Relaxed surfaces of MnPtAl (P63/mmc)

Miller indices refer to the conventional cell with roughly a = 4.3 Å, c = 5.5 Å. A slab's termination, or an adsorbate's site, needn't be the most stable one. Unless it was free, the lattice is the bulk crystal's, which may come from another functional.

A (11-20) slab (8 Al, 8 Mn and 8 Pt atoms, net moment 31.6 μB), relaxed in RPBE:
24
Lattice="5.5536 0 0 0 7.5721 0 0 0 20.8376" pbc="T T F"
Al 1.388 2.482 7.082
Al 4.165 5.09 7.082
Mn 0 0 7.172
Mn 2.777 0 7.172
Pt 4.165 2.484 7.17
Pt 1.388 5.088 7.17
Al 4.165 1.231 9.302
Mn 0 3.786 9.275
Mn 2.777 3.786 9.275
Al 1.388 6.341 9.302
Pt 1.388 1.285 9.394
Pt 4.165 6.287 9.394
Pt 4.165 2.501 11.444
Pt 1.388 5.071 11.444
Al 1.388 2.555 11.536
Al 4.165 5.017 11.536
Mn 0 0 11.563
Mn 2.777 0 11.563
Pt 1.388 1.302 13.668
Mn 0 3.786 13.666
Mn 2.777 3.786 13.666
Pt 4.165 6.27 13.668
Al 4.165 1.304 13.756
Al 1.388 6.268 13.756

A (11-20) slab with O added as an adsorbate (16 Al, 16 Mn, 1 O and 16 Pt atoms, net moment 63 μB), relaxed in RPBE with the first 24 atoms held:
49
Lattice="5.5536 7.5721 0 -5.5536 7.5721 0 0 0 20.8376" pbc="T T F"
Al 1.388 2.482 5.832
Al -1.388 5.09 5.832
Al 1.388 10.054 5.832
Al -1.388 12.662 5.832
Mn 0 0 5.922
Pt -1.388 2.484 5.92
Pt 1.388 5.088 5.92
Mn -2.777 7.572 5.922
Mn 0 7.572 5.922
Mn 2.777 7.572 5.922
Pt -1.388 10.056 5.92
Pt 1.388 12.66 5.92
Mn -2.777 3.786 8.025
Mn 0 3.786 8.025
Mn 2.777 3.786 8.025
Mn 0 11.358 8.025
Al -4.165 6.341 8.052
Pt -1.388 6.287 8.144
Al 1.388 6.341 8.052
Pt 4.165 6.287 8.144
Al -1.388 8.803 8.052
Al 4.165 8.803 8.052
Pt -4.165 8.857 8.144
Pt 1.388 8.857 8.144
Pt -1.362 2.5 10.208
Pt 1.388 5.1 10.195
Pt -1.415 10.072 10.208
Pt 1.388 12.625 10.183
Al 1.388 2.557 10.296
Al -1.369 5.008 10.284
Mn -5.552 7.57 10.286
Mn -2.778 7.57 10.286
Mn -0.005 7.566 10.328
Mn 2.781 7.566 10.328
Al 1.388 10.111 10.283
Al -1.408 12.58 10.284
Mn -0.003 3.774 12.436
Pt -1.521 6.301 12.385
Pt 4.298 6.301 12.385
Pt -4.165 8.782 12.406
Pt 1.388 8.86 12.441
Mn -2.774 11.346 12.436
Mn -0.001 11.317 12.391
Mn 2.778 11.317 12.391
Al -4.165 6.205 12.517
Al 1.388 6.312 12.533
Al -1.4 8.881 12.515
Al 4.176 8.881 12.515
O 1.388 4.733 13.445

A (11-20) slab (16 Al, 16 Mn and 16 Pt atoms, net moment 63.8 μB), relaxed in RPBE with the first 24 atoms held:
48
Lattice="5.5536 7.5721 0 -5.5536 7.5721 0 0 0 20.8376" pbc="T T F"
Al 1.388 2.482 5.832
Al -1.388 5.09 5.832
Al 1.388 10.054 5.832
Al -1.388 12.662 5.832
Mn 0 0 5.922
Pt -1.388 2.484 5.92
Pt 1.388 5.088 5.92
Mn -2.777 7.572 5.922
Mn 0 7.572 5.922
Mn 2.777 7.572 5.922
Pt -1.388 10.056 5.92
Pt 1.388 12.66 5.92
Mn -2.777 3.786 8.025
Mn 0 3.786 8.025
Mn 2.777 3.786 8.025
Mn 0 11.358 8.025
Al -4.165 6.341 8.052
Pt -1.388 6.287 8.144
Al 1.388 6.341 8.052
Pt 4.165 6.287 8.144
Al -1.388 8.803 8.052
Al 4.165 8.803 8.052
Pt -4.165 8.857 8.144
Pt 1.388 8.857 8.144
Pt -1.39 2.5 10.194
Pt 1.388 5.073 10.195
Pt -1.387 10.072 10.194
Pt 1.388 12.645 10.199
Al 1.388 2.555 10.286
Al -1.387 5.018 10.285
Mn -2.775 7.572 10.31
Mn 0.001 7.573 10.311
Mn 2.776 7.573 10.311
Mn 5.552 7.572 10.31
Al 1.388 10.127 10.284
Al -1.389 12.59 10.285
Mn -2.776 3.785 12.402
Mn 0 3.786 12.407
Mn 2.777 3.786 12.407
Pt -1.39 6.275 12.42
Pt 4.167 6.275 12.42
Pt -4.165 8.868 12.422
Pt 1.388 8.869 12.42
Mn -0.001 11.358 12.402
Al -4.165 6.273 12.509
Al 1.388 6.267 12.511
Al -1.393 8.877 12.509
Al 4.17 8.877 12.509
